Relaxed structures: R-3m KErTe2(0001) on R-3m RbTmO2(10-14)

6 cells of KErTe2(0001) on 4 of RbTmO2(10-14), with [1-100] along [20-2-1]; the film is strained by +2.5% and −1.4% in the plane and −0.4% along its normal. The learned potential PET-MAD placed the film on the substrate, for up to three pairs of terminations. DFT then relaxed up to 6 Å on each side of the interface, with the rest of the substrate held and the rest of the film rigid, and the same atoms of each slab alone.

The interface (18 Er, 18 K, 64 O, 32 Rb, 36 Te and 32 Tm atoms), relaxed in r2SCAN+rVV10:
200
Lattice="0 7.5617 0 -13.6131 0 0 0 0 57.6" pbc="T T F"
Rb -11.904 4.292 6.514
Rb -8.501 4.292 6.514
Rb -5.098 4.292 6.514
Rb -1.694 4.292 6.514
O -10.213 6.624 6.829
O -6.81 6.624 6.829
O -3.406 6.624 6.829
O -0.003 6.624 6.829
Tm -11.913 0.462 7.104
Tm -8.509 0.462 7.104
Tm -5.106 0.462 7.104
Tm -1.703 0.462 7.104
O -10.211 2.032 7.212
O -6.808 2.032 7.212
O -3.405 2.032 7.212
O -0.001 2.032 7.212
O -11.912 0.632 9.289
O -8.509 0.632 9.289
O -5.105 0.632 9.289
O -1.702 0.632 9.289
Tm -10.21 2.183 9.496
Tm -6.807 2.183 9.496
Tm -3.404 2.183 9.496
Tm -0.001 2.183 9.496
Rb -13.611 5.848 9.497
Rb -10.207 5.848 9.497
Rb -6.804 5.848 9.497
Rb -3.401 5.848 9.497
O -11.913 3.636 9.784
O -8.509 3.636 9.784
O -5.106 3.636 9.784
O -1.703 3.636 9.784
O -10.21 2.214 11.85
O -6.807 2.214 11.85
O -3.403 2.214 11.85
O 0 2.214 11.85
Tm -11.912 3.684 12.106
Tm -8.508 3.684 12.106
Tm -5.105 3.684 12.106
Tm -1.702 3.684 12.106
Rb -11.912 7.465 12.106
Rb -8.508 7.465 12.106
Rb -5.105 7.465 12.106
Rb -1.702 7.465 12.106
O -10.21 5.154 12.361
O -6.807 5.154 12.361
O -3.403 5.154 12.361
O 0 5.154 12.361
O -11.912 3.746 14.368
O -8.508 3.746 14.368
O -5.105 3.746 14.368
O -1.702 3.746 14.368
Rb -10.21 1.435 14.624
Rb -6.807 1.435 14.624
Rb -3.403 1.435 14.624
Rb 0 1.435 14.624
Tm -10.21 5.216 14.624
Tm -6.807 5.216 14.624
Tm -3.403 5.216 14.624
Tm 0 5.216 14.624
O -11.912 6.686 14.879
O -8.508 6.686 14.879
O -5.105 6.686 14.879
O -1.702 6.686 14.879
O -10.21 5.277 16.886
O -6.807 5.277 16.886
O -3.403 5.277 16.886
O 0 5.277 16.886
Rb -11.912 2.967 17.142
Rb -8.508 2.967 17.142
Rb -5.105 2.967 17.142
Rb -1.702 2.967 17.142
Tm -11.912 6.748 17.142
Tm -8.508 6.748 17.142
Tm -5.105 6.748 17.142
Tm -1.702 6.748 17.142
O -10.21 0.656 17.398
O -6.807 0.656 17.398
O -3.403 0.656 17.398
O 0 0.656 17.398
O -11.912 6.809 19.404
O -8.508 6.809 19.404
O -5.105 6.809 19.404
O -1.702 6.809 19.404
Tm -10.21 0.718 19.66
Tm -6.807 0.718 19.66
Tm -3.403 0.718 19.66
Tm 0 0.718 19.66
Rb -10.21 4.498 19.66
Rb -6.807 4.498 19.66
Rb -3.403 4.498 19.66
Rb 0 4.498 19.66
O -11.912 2.188 19.916
O -8.508 2.188 19.916
O -5.105 2.188 19.916
O -1.702 2.188 19.916
O -10.208 0.802 21.911
O -6.808 0.804 21.91
O -3.405 0.791 21.917
O 0.001 0.79 21.917
Tm -1.703 2.194 22.146
Tm -11.902 2.197 22.167
Tm -8.507 2.2 22.195
Tm -5.114 2.198 22.172
Rb -1.703 6.144 22.262
Rb -11.892 6.153 22.291
Rb -8.506 6.165 22.323
Rb -5.125 6.155 22.296
O -10.214 3.731 22.428
O -6.803 3.73 22.432
O -3.398 3.734 22.382
O -0.004 3.734 22.377
O -11.928 2.338 24.412
O -5.088 2.341 24.419
O -1.701 2.33 24.379
O -8.51 2.35 24.457
Tm -10.23 3.837 24.534
Tm -6.789 3.839 24.539
Tm -3.383 3.823 24.473
Tm -0.017 3.821 24.467
O -8.511 5.185 24.936
O -5.074 5.178 24.948
O -11.944 5.176 24.951
O -1.697 5.168 24.954
Rb -3.381 0.2 25.282
Rb -0.019 0.201 25.26
Rb -10.243 0.224 25.567
Rb -6.777 0.232 25.603
K -13.127 5.022 27.364
K -4.012 5.011 27.382
K -8.572 4.952 27.476
Te -13.1 0.082 29.276
Te -8.569 0.087 29.271
Te -4.041 0.083 29.274
Te -10.861 3.725 29.368
Te -6.282 3.723 29.368
Te -1.761 3.73 29.377
Er -13.117 2.544 31.045
Er -8.572 2.548 31.046
Er -4.022 2.544 31.046
Er -1.763 6.35 30.975
Er -10.846 6.351 30.981
Er -6.295 6.352 30.982
Te -10.839 1.318 32.694
Te -6.301 1.318 32.694
Te -1.764 1.318 32.694
Te -13.108 5.099 32.694
Te -8.57 5.099 32.694
Te -4.032 5.099 32.694
K -13.108 0.044 35.045
K -8.57 0.044 35.045
K -4.032 0.044 35.045
K -10.839 3.825 35.045
K -6.301 3.825 35.045
K -1.764 3.825 35.045
Te -13.108 2.55 37.396
Te -8.57 2.55 37.396
Te -4.032 2.55 37.396
Te -10.839 6.331 37.396
Te -6.301 6.331 37.396
Te -1.764 6.331 37.396
Er -10.839 1.304 39.084
Er -6.301 1.304 39.084
Er -1.763 1.304 39.084
Er -13.108 5.085 39.084
Er -8.57 5.085 39.084
Er -4.032 5.085 39.084
Te -13.108 0.058 40.773
Te -8.57 0.058 40.773
Te -4.032 0.058 40.773
Te -10.839 3.839 40.773
Te -6.301 3.839 40.773
Te -1.764 3.839 40.773
K -13.108 2.564 43.123
K -8.57 2.564 43.123
K -4.032 2.564 43.123
K -10.839 6.345 43.123
K -6.301 6.345 43.123
K -1.764 6.345 43.123
Te -10.839 1.29 45.474
Te -6.301 1.29 45.474
Te -1.764 1.29 45.474
Te -13.108 5.071 45.474
Te -8.57 5.071 45.474
Te -4.032 5.071 45.474
Er -13.109 0.072 47.18
Er -8.571 0.072 47.18
Er -4.033 0.072 47.18
Er -10.84 3.818 47.203
Er -6.303 3.818 47.203
Er -1.765 3.818 47.203
Te -13.104 2.557 48.923
Te -8.566 2.557 48.923
Te -4.028 2.557 48.923
Te -10.838 6.414 48.916
Te -6.301 6.414 48.916
Te -1.763 6.414 48.916
K -13.106 5.146 50.915
K -8.569 5.146 50.915
K -4.031 5.146 50.915

The strained slab of R-3m KErTe2(0001) alone (18 Er, 18 K and 36 Te atoms), relaxed in r2SCAN+rVV10:
72
Lattice="0 7.5617 0 -13.6131 0 0 0 0 38.4" pbc="T T F"
K -13.107 5.024 7.454
K -8.57 5.027 7.454
K -4.032 5.025 7.454
Te -13.107 0.068 9.416
Te -8.569 0.069 9.417
Te -4.032 0.068 9.416
Te -10.838 3.76 9.436
Te -6.301 3.76 9.436
Te -1.763 3.76 9.436
Er -13.107 2.546 11.142
Er -8.57 2.546 11.143
Er -4.032 2.546 11.142
Er -10.839 6.368 11.097
Er -6.301 6.368 11.097
Er -1.763 6.368 11.097
Te -10.839 1.329 12.81
Te -6.301 1.329 12.81
Te -1.764 1.329 12.81
Te -13.108 5.11 12.81
Te -8.57 5.11 12.81
Te -4.032 5.11 12.81
K -13.108 0.055 15.161
K -8.57 0.055 15.161
K -4.032 0.055 15.161
K -10.839 3.836 15.161
K -6.301 3.836 15.161
K -1.764 3.836 15.161
Te -13.108 2.561 17.512
Te -8.57 2.561 17.512
Te -4.032 2.561 17.512
Te -10.839 6.342 17.512
Te -6.301 6.342 17.512
Te -1.764 6.342 17.512
Er -10.839 1.315 19.2
Er -6.301 1.315 19.2
Er -1.763 1.315 19.2
Er -13.108 5.096 19.2
Er -8.57 5.096 19.2
Er -4.032 5.096 19.2
Te -13.108 0.069 20.888
Te -8.57 0.069 20.888
Te -4.032 0.069 20.888
Te -10.839 3.85 20.888
Te -6.301 3.85 20.888
Te -1.764 3.85 20.888
K -13.108 2.575 23.239
K -8.57 2.575 23.239
K -4.032 2.575 23.239
K -10.839 6.356 23.239
K -6.301 6.356 23.239
K -1.764 6.356 23.239
Te -10.839 1.301 25.59
Te -6.301 1.301 25.59
Te -1.764 1.301 25.59
Te -13.108 5.082 25.59
Te -8.57 5.082 25.59
Te -4.032 5.082 25.59
Er -13.109 0.083 27.295
Er -8.571 0.083 27.295
Er -4.033 0.083 27.295
Er -10.84 3.829 27.318
Er -6.303 3.829 27.318
Er -1.765 3.829 27.318
Te -13.104 2.568 29.039
Te -8.566 2.568 29.039
Te -4.028 2.568 29.039
Te -10.838 6.425 29.032
Te -6.301 6.425 29.032
Te -1.763 6.425 29.032
K -13.106 5.157 31.031
K -8.569 5.157 31.031
K -4.031 5.157 31.031
